Relaxed surfaces of Cu2CdGeTeSe3 (Cm)

Miller indices refer to the conventional cell with roughly a = 8.4 Å, b = 8.4 Å, c = 7.1 Å, beta = 125.9°. A slab's termination, or an adsorbate's site, needn't be the most stable one. Unless it was free, the lattice is the bulk crystal's, which may come from another functional.

A (001) slab (3 Cd, 6 Cu, 3 Ge, 9 Se and 3 Te atoms), relaxed in r2SCAN+rVV10 with the first 14 atoms held:
24
Lattice="5.8512 0 0 -0.0221 5.8511 0 0 0 31.2335" pbc="T T F"
Se 2.807 3.033 11.422
Te 0.05 5.78 11.503
Cu 1.472 1.607 12.808
Cu 4.228 4.373 12.808
Se 2.988 0.176 14.018
Se 5.665 2.862 14.018
Ge 4.372 1.474 15.516
Cd 1.332 4.502 15.475
Se 5.689 0.161 17.04
Te 2.932 2.908 17.121
Cu 1.259 1.501 18.426
Cu 4.332 4.586 18.426
Se -0.003 3.155 19.636
Se 2.674 5.842 19.636
Cu 1.505 1.408 8.313
Se 0.075 3.136 8.359
Se 2.914 5.536 8.36
Cd 4.317 1.515 9.808
Ge 1.486 4.346 9.893
Cd 4.287 1.555 21.146
Ge 1.396 4.441 21.128
Se 2.892 3.312 22.617
Cu 1.439 1.63 22.832
Te 5.708 5.663 22.859

A (010) slab (3 Cd, 6 Cu, 3 Ge, 9 Se and 3 Te atoms), relaxed in r2SCAN+rVV10:
24
Lattice="6.9365 0 0 -2.0736 6.7144 0 0 0 26.5441" pbc="T T F"
Se 2.453 0.991 7.092
Cu 0.397 0.622 7.859
Te 1.587 4.19 8.789
Ge 3.253 0.041 9.042
Se 5.597 0.728 9.269
Cd -0.79 3.24 9.696
Se 2.16 0.876 11.045
Cu 2.161 3.32 11.133
Cu 4.825 6.648 11.118
Se 4.467 4.281 11.386
Te 5.893 0.861 13.272
Ge 5.723 3.449 13.272
Se 1.16 3.979 13.272
Cd 1.186 6.636 13.272
Se 4.467 4.281 15.158
Cu 2.161 3.32 15.411
Cu 4.825 6.648 15.426
Se 2.16 0.876 15.499
Cd -0.79 3.24 16.849
Se 5.597 0.728 17.275
Ge 3.253 0.041 17.502
Te 1.587 4.19 17.755
Cu 0.397 0.622 18.685
Se 2.453 0.991 19.452

A (001) slab (3 Cd, 6 Cu, 3 Ge, 9 Se and 3 Te atoms), relaxed in r2SCAN+rVV10 with the first 8 atoms held:
24
Lattice="5.8512 0 0 -0.0221 5.8511 0 0 0 29.7102" pbc="T T F"
Se 5.689 0.161 12.808
Te 2.932 2.908 12.889
Cu 1.259 1.501 14.194
Cu 4.332 4.586 14.194
Se -0.003 3.155 15.404
Se 2.674 5.842 15.404
Cd 4.214 1.631 16.861
Ge 1.381 4.454 16.902
Te 0.514 5.317 7.319
Se 2.356 3.482 7.457
Cu 1.474 1.532 8.508
Cu 4.303 4.371 8.508
Se 3.064 0.184 9.787
Se 5.656 2.787 9.787
Cd 1.334 4.5 11.187
Ge 4.369 1.477 11.302
Se 2.704 3.135 18.43
Te 5.806 0.045 18.502
Cu 1.437 1.661 19.838
Cu 4.174 4.408 19.838
Se 2.982 0.238 21.071
Se 5.603 2.868 21.071
Cd 0.559 5.272 21.904
Ge 4.588 1.259 22.66

A (100) slab (4 Cd, 8 Cu, 4 Ge, 12 Se and 4 Te atoms), relaxed in r2SCAN+rVV10 with the first 16 atoms held:
32
Lattice="6.9365 0 0 0 8.2592 0 0 0 25.4295" pbc="T T F"
Cu 2.43 2.177 10.547
Cu 2.43 6.082 10.547
Cd 5.765 0 10.604
Ge 5.884 4.13 10.698
Se 1.272 4.13 11.311
Te 1.487 0 11.468
Se 4.633 2.233 11.525
Se 4.633 6.026 11.525
Cu 4.862 1.952 13.904
Cu 4.862 6.307 13.904
Cd 1.26 4.13 13.961
Ge 1.379 0 14.055
Se 3.704 0 14.668
Te 3.918 4.13 14.826
Se 0.128 1.896 14.882
Se 0.128 6.363 14.882
Ge 3.329 0 6.782
Se 5.529 0 7.936
Cu 6.869 1.851 7.879
Cu 6.869 6.408 7.879
Cd 3.157 4.13 7.979
Te 5.908 4.13 8.051
Se 2.21 1.781 8.172
Se 2.21 6.478 8.172
Cu 0.373 2.21 17.311
Cu 0.373 6.05 17.311
Cd 3.861 0 17.409
Ge 3.833 4.13 17.432
Se 6.135 4.13 18.135
Se 2.615 2.239 18.227
Se 2.615 6.02 18.227
Te 6.483 0 18.32

A (10-1) slab (4 Cd, 8 Cu, 4 Ge, 12 Se and 4 Te atoms), relaxed in r2SCAN+rVV10 with the first 16 atoms held:
32
Lattice="7.0273 0 0 0 8.2592 0 0 0 25.2721" pbc="T T F"
Se 6.759 1.896 10.504
Se 3.482 4.13 10.543
Se 6.759 6.363 10.504
Te 3.395 0 10.794
Cd 0.946 4.13 11.313
Cu 4.553 2.177 11.424
Cu 4.553 6.082 11.424
Ge 0.891 0 11.455
Se 4.269 2.233 13.818
Se 4.269 6.026 13.818
Se 0.992 0 13.857
Te 0.904 4.13 14.108
Cd 5.483 0 14.627
Cu 2.063 1.952 14.738
Cu 2.063 6.307 14.738
Ge 5.428 4.13 14.768
Se 6.092 0 7.134
Se 2.251 2.234 7.237
Se 2.251 6.026 7.237
Te 5.884 4.13 7.267
Cd 3.606 0 7.907
Cu 7.024 1.949 8.07
Ge 3.407 4.13 8.106
Cu 7.024 6.31 8.07
Se 1.801 1.806 17.138
Se 1.801 6.453 17.138
Se 5.48 4.13 17.205
Cd 2.851 4.13 17.344
Cu 6.55 2.073 17.419
Cu 6.55 6.186 17.419
Te 5.222 0 17.506
Ge 2.755 0 18.617

A (010) slab (6 Cd, 12 Cu, 6 Ge, 18 Se and 6 Te atoms), relaxed in r2SCAN+rVV10:
48
Lattice="8.2904 0 0 0.153 11.2356 0 0 0 27.106" pbc="T T F"
Se 6.427 10.157 7.166
Se 2.213 9.913 7.602
Cu 4.351 10.737 7.855
Cu 8.418 10.881 8.005
Ge 6.411 3.295 9.035
Te 0.265 6.815 9.27
Se 4.14 7.002 9.34
Cd 6.317 8.55 9.26
Te 4.408 1.453 9.411
Se 8.125 1.476 9.453
Ge 2.268 8.451 9.484
Cd 2.037 2.641 9.976
Se 6.263 4.368 11.29
Cu 4.261 5.711 11.328
Cu 8.287 0.032 11.368
Se 2.219 10.006 11.364
Cu 8.269 5.696 11.533
Cu 4.125 0.066 11.553
Se 6.364 10.044 11.562
Se 2.139 4.526 11.759
Cd 6.177 2.967 13.514
Se 8.25 7.018 13.548
Ge 6.413 8.597 13.468
Te 0.168 1.34 13.552
Se 4.028 1.4 13.558
Ge 2.191 2.98 13.638
Te 4.39 6.958 13.554
Cd 2.109 8.585 13.592
Se 6.361 10.144 15.347
Se 2.143 4.426 15.544
Cu 4.047 0.078 15.572
Cu 8.346 5.684 15.552
Se 6.288 4.388 15.742
Cu 4.219 5.65 15.738
Cu 0.04 0.093 15.778
Se 2.195 9.986 15.816
Cd 6.259 8.259 17.13
Ge 6.337 2.833 17.621
Te 0.339 7.071 17.695
Se 4.056 7.094 17.653
Te 4.334 1.197 17.835
Se 8.209 1.384 17.766
Cd 2.096 2.932 17.846
Ge 2.343 8.913 18.071
Cu 4.196 5.263 19.101
Cu 0.129 5.119 19.251
Se 6.282 4.295 19.504
Se 2.206 4.539 19.94
